Relaxed structures from a DFT study of N2O adsorbed on TiN(111), with a full layer of O in the places of the next N, and H on one O in three

They can include metastable forms and reference structures, such as a clean host or a free molecule. Learned potentials proposed many of the starting structures, and made any amorphous part.

A slab (H4N38O25Ti48), relaxed in vdW-DF2 with the first 48 atoms held:
115
Lattice="10.6041 0 0 -5.3021 9.1834 0 0 0 27.6696" pbc="T T F"
O 1.768 0 5.124
O 7.069 0 5.124
O -0.883 1.531 5.124
O 4.418 1.531 5.124
O 1.768 3.061 5.124
O 7.069 3.061 5.124
O -0.883 4.592 5.124
O 4.418 4.592 5.124
O -3.535 6.122 5.124
O 1.768 6.122 5.124
O -0.883 7.653 5.124
O 4.418 7.653 5.124
Ti 3.534 0 6.098
Ti 8.837 0 6.098
Ti 0.883 1.531 6.098
Ti 6.186 1.531 6.098
Ti -1.768 3.061 6.098
Ti 3.534 3.061 6.098
Ti 0.883 4.592 6.098
Ti 6.186 4.592 6.098
Ti -1.768 6.122 6.098
Ti 3.534 6.122 6.098
Ti -4.418 7.653 6.098
Ti 0.883 7.653 6.098
N 0 0 7.348
N 5.302 0 7.348
N 2.651 1.531 7.348
N 7.953 1.531 7.348
N 0 3.061 7.348
N 5.302 3.061 7.348
N -2.651 4.592 7.348
N 2.651 4.592 7.348
N 0 6.122 7.348
N 5.302 6.122 7.348
N -2.651 7.653 7.348
N 2.651 7.653 7.348
Ti 1.768 0 8.597
Ti 7.069 0 8.597
Ti -0.883 1.531 8.597
Ti 4.418 1.531 8.597
Ti 1.768 3.061 8.597
Ti 7.069 3.061 8.597
Ti -0.883 4.592 8.597
Ti 4.418 4.592 8.597
Ti -3.535 6.122 8.597
Ti 1.768 6.122 8.597
Ti -0.883 7.653 8.597
Ti 4.418 7.653 8.597
N 0.897 1.514 9.841
N 6.199 1.557 9.842
N -1.77 6.129 9.846
N 3.508 6.13 9.845
N 6.189 7.643 9.848
N -1.768 9.175 9.845
N -1.756 3.069 9.855
N 3.545 3.063 9.86
N 0.874 4.591 9.853
N 6.193 4.598 9.853
N 0.871 7.653 9.853
N 3.527 9.177 9.857
Ti 5.314 0.065 11.048
Ti 2.674 1.514 11.094
Ti 7.976 1.558 11.111
Ti 0.052 3.002 11.094
Ti 5.327 3.094 11.137
Ti -2.601 4.631 11.144
Ti 2.624 4.589 11.107
Ti 5.235 6.124 11.064
Ti 2.594 7.654 11.121
Ti 5.304 9.157 11.088
Ti -0.06 6.114 11.156
Ti -2.64 7.615 11.172
N -0.84 4.525 12.316
N 7.007 6.136 12.307
N -0.86 7.69 12.303
N -0.882 1.541 12.353
N 4.42 1.526 12.377
N 1.761 3.06 12.367
N 7.062 3.073 12.367
N 4.432 4.594 12.363
N 1.77 6.13 12.367
N 4.409 7.654 12.363
N -3.53 9.179 12.359
N 1.769 9.173 12.367
Ti 0.857 1.468 13.518
Ti 3.485 3.127 13.533
Ti 6.305 4.704 13.547
Ti -1.72 9.07 13.55
Ti 8.913 0.083 13.606
Ti 6.22 1.416 13.6
Ti 8.758 3.155 13.561
Ti 0.861 4.709 13.573
Ti 3.623 6.046 13.611
Ti -4.351 7.641 13.632
Ti 0.758 7.616 13.553
O 7.957 1.524 14.562
O 2.646 4.59 14.578
O 5.324 6.136 14.599
O -0.012 9.172 14.603
O 5.299 9.17 14.59
O 2.652 1.524 14.702
O -0.007 3.065 14.73
O 5.311 3.069 14.696
O 7.931 4.561 14.715
O 0.056 6.128 14.72
O -2.685 7.733 14.721
O 2.655 7.654 14.7
Ti -1.77 6.149 15.461
H 2.624 1.411 15.668
H -0.028 3.037 15.7
H 5.344 3.127 15.664
H 2.615 7.648 15.671
O -1.759 6.131 17.119
N 1.863 0.251 17.416
N -3.931 8.652 18.012

A slab (H4N36O24Ti48), relaxed in r2SCAN+rVV10 with the first 48 atoms held:
112
Lattice="10.3475 0 0 -5.1737 8.9612 0 0 0 27" pbc="T T F"
O 1.725 0 5
O 6.898 0 5
O -0.862 1.494 5
O 4.311 1.494 5
O 1.725 2.987 5
O 6.898 2.987 5
O -0.862 4.481 5
O 4.311 4.481 5
O -3.449 5.974 5
O 1.725 5.974 5
O -0.862 7.468 5
O 4.311 7.468 5
Ti 3.449 0 5.95
Ti 8.623 0 5.95
Ti 0.862 1.494 5.95
Ti 6.036 1.494 5.95
Ti -1.725 2.987 5.95
Ti 3.449 2.987 5.95
Ti 0.862 4.481 5.95
Ti 6.036 4.481 5.95
Ti -1.725 5.974 5.95
Ti 3.449 5.974 5.95
Ti -4.311 7.468 5.95
Ti 0.862 7.468 5.95
N 0 0 7.17
N 5.174 0 7.17
N 2.587 1.494 7.17
N 7.761 1.494 7.17
N 0 2.987 7.17
N 5.174 2.987 7.17
N -2.587 4.481 7.17
N 2.587 4.481 7.17
N 0 5.974 7.17
N 5.174 5.974 7.17
N -2.587 7.468 7.17
N 2.587 7.468 7.17
Ti 1.725 0 8.389
Ti 6.898 0 8.389
Ti -0.862 1.494 8.389
Ti 4.311 1.494 8.389
Ti 1.725 2.987 8.389
Ti 6.898 2.987 8.389
Ti -0.862 4.481 8.389
Ti 4.311 4.481 8.389
Ti -3.449 5.974 8.389
Ti 1.725 5.974 8.389
Ti -0.862 7.468 8.389
Ti 4.311 7.468 8.389
N 3.446 0.001 9.613
N 0.867 1.492 9.617
N 6.038 1.499 9.615
N -1.717 2.988 9.615
N 3.454 2.988 9.617
N 0.859 4.481 9.617
N 6.037 4.481 9.616
N -1.727 5.977 9.614
N 3.443 5.978 9.617
N 0.86 7.471 9.614
N 6.035 7.465 9.614
N 3.446 8.955 9.615
Ti 5.166 0.012 10.844
Ti 10.344 0 10.838
Ti 2.59 1.506 10.84
Ti 7.77 1.495 10.85
Ti 0.017 2.972 10.848
Ti 7.765 4.47 10.824
Ti -0.005 5.98 10.847
Ti 5.156 5.97 10.833
Ti 2.572 7.468 10.841
Ti 5.177 2.993 10.857
Ti 2.584 4.473 10.851
Ti -2.591 7.474 10.855
N -0.867 1.506 12.055
N 4.305 1.494 12.082
N 1.713 2.99 12.077
N 6.879 2.986 12.067
N -0.866 4.484 12.073
N 4.322 4.477 12.059
N -3.443 5.984 12.063
N 1.736 5.985 12.07
N -0.867 7.449 12.055
N 4.318 7.47 12.076
N 1.734 8.947 12.069
N -3.451 8.957 12.067
Ti 0.829 1.435 13.198
Ti 3.416 3.039 13.21
Ti 8.542 2.999 13.239
Ti 6.084 4.552 13.243
Ti -1.673 8.898 13.245
Ti 8.666 0.068 13.256
Ti 6.074 1.424 13.25
Ti 0.909 4.55 13.254
Ti 3.491 5.91 13.25
Ti -1.713 5.978 13.334
Ti 0.789 7.47 13.253
Ti 6.03 7.475 13.339
O 5.173 0.006 14.275
O 7.762 1.495 14.265
O -2.584 4.481 14.267
O 2.586 4.477 14.28
O -0.002 5.962 14.272
O 5.173 5.977 14.266
O -2.598 7.466 14.261
O 5.174 8.955 14.282
O 2.582 1.479 14.391
O -0.01 2.987 14.386
O 5.182 2.995 14.389
O 2.587 7.466 14.386
H 2.565 1.403 15.35
H -0.082 3.009 15.345
H 5.229 3.042 15.349
H 2.587 7.46 15.348
